Relaxed crystal structures

SrCeN2 (I41/amd), relaxed in r2SCAN:
{"group": "I4_1/amd", "origin": 1, "cell": {"a": 5.205, "c": 10.196}, "sites": [["Ce", "4a", 0, 0, 0], ["Sr", "4b", 0, 0, 0.5], ["N", "8e", 0, 0, 0.2204]]}

SrCeN2 (Pmmn), relaxed in r2SCAN:
{"group": "Pmmn", "origin": 2, "cell": {"a": 3.601, "b": 5.21, "c": 7.331}, "sites": [["Ce", "2a", 0.25, 0.25, 0.6248], ["Sr", "2a", 0.25, 0.25, 0.1243], ["N", "2b", 0.25, 0.75, 0.1679], ["N", "2b", 0.25, 0.75, 0.5915]]}

SrCeN2 (P4/nmm), relaxed in r2SCAN:
{"group": "P4/nmm", "origin": 2, "cell": {"a": 3.712, "c": 10.09}, "sites": [["Ce", "2c", 0.25, 0.25, 0.8729], ["Sr", "2c", 0.25, 0.25, 0.3745], ["N", "2c", 0.25, 0.25, 0.6619], ["N", "2c", 0.25, 0.25, 0.1034]]}

SrCeN2 (R-3m), relaxed in r2SCAN:
{"group": "R-3m", "cell": {"a": 3.667, "c": 36.208}, "sites": [["Ce", "6c", 0, 0, 0.3746], ["Sr", "6c", 0, 0, 0.1281], ["N", "3a", 0, 0, 0], ["N", "3b", 0, 0, 0.5], ["N", "6c", 0, 0, 0.266]]}

SrCeN2 (R3m), relaxed in r2SCAN:
{"group": "R3m", "cell": {"a": 3.651, "c": 72.242}, "sites": [["Ce", "3a", 0, 0, 0.6885], ["Ce", "3a", 0, 0, 0.8149], ["Ce", "3a", 0, 0, 0.5643], ["Ce", "3a", 0, 0, 0.3137], ["Sr", "3a", 0, 0, 0.0654], ["Sr", "3a", 0, 0, 0.4395], ["Sr", "3a", 0, 0, 0.189], ["Sr", "3a", 0, 0, 0.9384], ["N", "3a", 0, 0, 0.0007], ["N", "3a", 0, 0, 0.3683], ["N", "3a", 0, 0, 0.751], ["N", "3a", 0, 0, 0.1327], ["N", "3a", 0, 0, 0.5001], ["N", "3a", 0, 0, 0.8821], ["N", "3a", 0, 0, 0.2496], ["N", "3a", 0, 0, 0.6316]]}

SrCeN2 (P4/mmm), relaxed in r2SCAN:
{"group": "P4/mmm", "cell": {"a": 3.692, "c": 4.975}, "sites": [["Ce", "1a", 0, 0, 0], ["Sr", "1d", 0.5, 0.5, 0.5], ["N", "1c", 0.5, 0.5, 0], ["N", "1b", 0, 0, 0.5]]}

SrCeN2 (P4/nmm), relaxed in r2SCAN:
{"group": "P4/nmm", "origin": 1, "cell": {"a": 5.201, "c": 10.247}, "sites": [["Ce", "2a", 0, 0, 0], ["Ce", "2c", 0, 0.5, 0.2456], ["Sr", "2b", 0, 0, 0.5], ["Sr", "2c", 0, 0.5, 0.7457], ["N", "4f", 0, 0, 0.2185], ["N", "2c", 0, 0.5, 0.0164], ["N", "2c", 0, 0.5, 0.4544]]}

SrCeN2 (Pmmm), relaxed in r2SCAN:
{"group": "Pmmm", "cell": {"a": 3.642, "b": 5.142, "c": 11.131}, "sites": [["Ce", "1a", 0, 0, 0], ["Ce", "2t", 0.5, 0.5, 0.1671], ["Sr", "2q", 0, 0, 0.3383], ["Sr", "1h", 0.5, 0.5, 0.5], ["N", "1e", 0, 0.5, 0], ["N", "2s", 0.5, 0, 0.1354], ["N", "2r", 0, 0.5, 0.2879], ["N", "1d", 0.5, 0, 0.5]]}

SrCeN2 (Pmm2), relaxed in r2SCAN:
{"group": "Pmm2", "cell": {"a": 3.629, "b": 5.17, "c": 18.486}, "sites": [["Ce", "1a", 0, 0, 0], ["Ce", "1d", 0.5, 0.5, 0.0993], ["Ce", "1a", 0, 0, 0.2007], ["Sr", "1d", 0.5, 0.5, 0.3042], ["Sr", "1a", 0, 0, 0.4055], ["Sr", "1d", 0.5, 0.5, 0.499], ["Ce", "1a", 0, 0, 0.6019], ["Ce", "1d", 0.5, 0.5, 0.7017], ["Sr", "1a", 0, 0, 0.7984], ["Sr", "1d", 0.5, 0.5, 0.8982], ["N", "1b", 0, 0.5, 0.014], ["N", "1c", 0.5, 0, 0.0963], ["N", "1b", 0, 0.5, 0.1781], ["N", "1c", 0.5, 0, 0.2702], ["N", "1b", 0, 0.5, 0.3984], ["N", "1c", 0.5, 0, 0.5232], ["N", "1b", 0, 0.5, 0.6219], ["N", "1c", 0.5, 0, 0.6914], ["N", "1b", 0, 0.5, 0.7897], ["N", "1c", 0.5, 0, 0.925]]}
